Relaxed structures: Im-3m Na(110) on C2/m NbSb2(001)

6 cells of Na(110) on 4 of NbSb2(001), with [1-1-1] along [010]; the film is strained by +1.0% and +0.1% in the plane and −0.2% along its normal. The learned potential PET-MAD placed the film on the substrate, for up to three pairs of terminations. DFT then relaxed up to 6 Å on each side of the interface, with the rest of the substrate held and the rest of the film rigid, and the same atoms of each slab alone.

The interface (Na24Nb16Sb32), relaxed in r2SCAN+rVV10:
72
Lattice="-7.3157 0 0 0 -10.2621 0 0 0 38.4" pbc="T T F"
Sb -3.664 -7.571 7.147
Sb -0.006 -7.571 7.147
Sb -5.493 -2.44 7.147
Sb -1.835 -2.44 7.147
Nb -5.488 -8.484 9.038
Nb -1.83 -8.484 9.038
Nb -3.659 -3.353 9.038
Nb -0.002 -3.353 9.038
Sb -5.486 -5.586 9.507
Sb -1.829 -5.586 9.507
Sb -3.658 -0.455 9.507
Sb 0 -0.455 9.507
Sb -3.659 -7.856 11.208
Sb -0.001 -7.856 11.208
Sb -5.488 -2.725 11.208
Sb -1.83 -2.725 11.208
Nb -5.488 -10.082 11.758
Nb -1.83 -10.082 11.758
Nb -3.659 -4.951 11.758
Nb -0.001 -4.951 11.758
Sb -5.487 -5.851 13.739
Sb -1.829 -5.851 13.739
Sb -3.658 -0.72 13.739
Sb 0 -0.72 13.739
Sb -5.487 -8.606 14.254
Sb -1.829 -8.606 14.254
Sb -3.658 -3.475 14.254
Sb 0 -3.475 14.254
Nb -3.658 -9.489 16.238
Nb 0 -9.489 16.237
Nb -5.486 -4.363 16.241
Nb -1.828 -4.364 16.241
Sb -7.314 -6.543 16.846
Sb -3.656 -6.543 16.847
Sb -5.487 -1.426 16.803
Sb -1.829 -1.426 16.803
Sb -5.486 -8.783 18.38
Sb -1.828 -8.783 18.38
Sb -7.315 -3.676 18.401
Sb -3.656 -3.676 18.401
Nb -3.659 -0.749 18.982
Nb -0.002 -0.749 18.982
Nb -5.483 -5.871 19.059
Nb -1.824 -5.871 19.059
Sb -5.492 -1.692 20.85
Sb -1.834 -1.686 20.853
Sb -7.307 -6.509 21.103
Sb -3.65 -6.509 21.103
Na -5.481 -8.919 21.58
Na -1.823 -8.915 21.584
Na -5.455 -4.334 22.306
Na -1.798 -4.332 22.297
Na -3.67 -1.282 23.292
Na -0.01 -1.283 23.292
Na -3.671 -6.723 24.492
Na -0.014 -6.722 24.492
Na -5.221 -9.867 25.82
Na -1.563 -9.868 25.82
Na -6.059 -3.322 25.803
Na -2.401 -3.324 25.799
Na -6.182 -8.25 28.523
Na -2.524 -8.25 28.523
Na -4.963 -4.83 28.523
Na -1.305 -4.83 28.523
Na -3.744 -1.409 28.523
Na -0.086 -1.409 28.523
Na -4.963 -9.957 31.473
Na -1.305 -9.957 31.473
Na -3.743 -6.536 31.473
Na -0.086 -6.536 31.473
Na -6.182 -3.115 31.473
Na -2.524 -3.115 31.473

The strained slab of Im-3m Na(110) alone (Na24), relaxed in r2SCAN+rVV10:
24
Lattice="-7.3157 0 0 0 -10.2621 0 0 0 22.4" pbc="T T F"
Na -6.122 -8.121 6.798
Na -2.453 -8.106 6.827
Na -4.902 -4.695 6.825
Na -0.021 -1.274 6.824
Na -1.252 -4.704 6.86
Na -3.666 -1.27 6.851
Na -4.914 -9.817 9.718
Na -1.251 -9.825 9.715
Na -3.693 -6.4 9.714
Na -0.032 -6.408 9.709
Na -6.136 -2.976 9.714
Na -2.477 -2.981 9.725
Na -6.168 -8.132 12.652
Na -2.51 -8.132 12.652
Na -4.949 -4.712 12.652
Na -1.291 -4.712 12.652
Na -3.73 -1.291 12.652
Na -0.072 -1.291 12.652
Na -4.949 -9.839 15.602
Na -1.291 -9.839 15.602
Na -3.729 -6.418 15.602
Na -0.072 -6.418 15.602
Na -6.168 -2.997 15.602
Na -2.51 -2.997 15.602

The interface (Na24Nb16Sb32), relaxed in r2SCAN+rVV10:
72
Lattice="-7.3157 0 0 0 -10.2621 0 0 0 38.4" pbc="T T F"
Sb -5.489 -9.69 7.331
Sb -1.831 -9.69 7.331
Sb -3.66 -4.559 7.331
Sb -0.002 -4.559 7.331
Sb -3.659 -7.52 8.043
Sb -0.001 -7.52 8.043
Sb -5.487 -2.389 8.043
Sb -1.83 -2.389 8.043
Nb -5.486 -8.528 10.022
Nb -1.828 -8.528 10.022
Nb -3.657 -3.397 10.022
Nb 0.001 -3.397 10.022
Sb -5.486 -5.607 10.572
Sb -1.828 -5.607 10.572
Sb -3.657 -0.476 10.572
Sb 0 -0.476 10.572
Sb -3.658 -7.885 12.203
Sb 0 -7.885 12.203
Sb -5.487 -2.754 12.203
Sb -1.829 -2.754 12.203
Nb -5.487 -10.086 12.783
Nb -1.829 -10.086 12.783
Nb -3.658 -4.955 12.783
Nb 0 -4.955 12.783
Sb -5.487 -5.851 14.768
Sb -1.829 -5.851 14.768
Sb -3.658 -0.72 14.768
Sb 0 -0.72 14.768
Sb -5.487 -8.606 15.281
Sb -1.829 -8.606 15.281
Sb -3.658 -3.475 15.281
Sb 0 -3.475 15.281
Nb -5.486 -4.373 17.317
Nb -1.83 -4.373 17.317
Nb -3.654 -9.5 17.35
Nb 0 -9.5 17.35
Sb -3.659 -6.598 17.755
Sb -0.001 -6.597 17.754
Sb -5.481 -1.446 17.78
Sb -1.824 -1.447 17.781
Sb -5.481 -8.692 19.744
Sb -1.822 -8.693 19.739
Nb -5.489 -5.698 19.696
Nb -1.831 -5.697 19.696
Sb -3.666 -3.557 19.667
Sb -0.007 -3.557 19.669
Nb -7.304 -0.605 19.767
Nb -3.648 -0.604 19.767
Na -7.299 -7.037 22.132
Na -3.643 -7.05 22.126
Na -5.551 -3.093 22.148
Na -1.893 -3.079 22.144
Na -5.31 -10.096 22.608
Na -1.648 -10.084 22.608
Na -4.838 -5.034 25.069
Na -1.182 -5.031 25.068
Na -7.255 -1.597 25.203
Na -3.596 -1.596 25.202
Na -6.215 -8.329 25.354
Na -2.557 -8.327 25.357
Na -4.861 -10.075 28.13
Na -1.203 -10.075 28.13
Na -7.299 -6.655 28.13
Na -3.641 -6.655 28.13
Na -6.08 -3.234 28.13
Na -2.422 -3.234 28.13
Na -6.08 -8.361 31.08
Na -2.422 -8.361 31.08
Na -4.86 -4.94 31.08
Na -1.202 -4.94 31.08
Na -7.299 -1.52 31.08
Na -3.641 -1.52 31.08

The interface (Na24Nb16Sb32), relaxed in r2SCAN+rVV10:
72
Lattice="-7.3157 0 0 0 -10.2621 0 0 0 38.4" pbc="T T F"
Nb -3.658 -7.701 7.51
Nb 0 -7.701 7.51
Nb -5.487 -2.57 7.51
Nb -1.829 -2.57 7.51
Sb -5.49 -9.863 7.556
Sb -1.832 -9.863 7.556
Sb -3.661 -4.732 7.556
Sb -0.003 -4.732 7.556
Sb -5.486 -6.905 9.462
Sb -1.828 -6.905 9.462
Sb -3.657 -1.774 9.462
Sb 0.001 -1.774 9.462
Nb -3.658 -9.152 9.912
Nb 0 -9.152 9.912
Nb -5.487 -4.021 9.912
Nb -1.829 -4.021 9.912
Sb -5.487 -10.047 11.937
Sb -1.829 -10.047 11.937
Sb -3.658 -4.915 11.937
Sb 0 -4.915 11.937
Sb -3.658 -7.67 12.451
Sb 0 -7.67 12.451
Sb -5.487 -2.539 12.451
Sb -1.829 -2.539 12.451
Nb -5.487 -8.567 14.435
Nb -1.829 -8.567 14.435
Nb -3.658 -3.436 14.435
Nb 0 -3.436 14.435
Sb -5.49 -5.622 15.024
Sb -1.829 -5.622 15.024
Sb -7.314 -0.495 14.993
Sb -3.657 -0.497 14.984
Sb -7.315 -7.863 16.614
Sb -3.657 -7.861 16.596
Sb -5.488 -2.743 16.605
Sb -1.833 -2.743 16.606
Nb -5.473 -10.064 17.173
Nb -1.834 -10.064 17.171
Nb -3.665 -4.935 17.229
Nb -0.006 -4.919 17.227
Sb -3.647 -0.869 19.055
Sb -7.306 -0.727 19.11
Sb -5.519 -5.919 19.198
Sb -1.82 -5.91 19.201
Sb -5.335 -8.788 19.729
Sb -1.96 -8.785 19.726
Sb -3.689 -3.677 19.829
Sb -0.015 -3.578 19.798
Na -5.428 -1.178 21.74
Na -1.775 -1.167 21.743
Na -7.303 -7.812 21.981
Na -3.639 -7.734 22.131
Na -5.592 -4.615 22.244
Na -1.886 -4.6 22.24
Na -5.889 -9.606 24.992
Na -2.229 -9.62 25.003
Na -7.264 -2.682 24.986
Na -3.607 -2.685 24.976
Na -0.951 -6.236 25.145
Na -4.616 -6.206 25.182
Na -7.141 -7.894 27.974
Na -3.483 -7.894 27.974
Na -5.921 -4.473 27.974
Na -2.264 -4.473 27.974
Na -4.702 -1.052 27.974
Na -1.044 -1.052 27.974
Na -5.921 -9.6 30.924
Na -2.263 -9.6 30.924
Na -4.702 -6.179 30.924
Na -1.044 -6.179 30.924
Na -7.14 -2.759 30.924
Na -3.483 -2.759 30.924
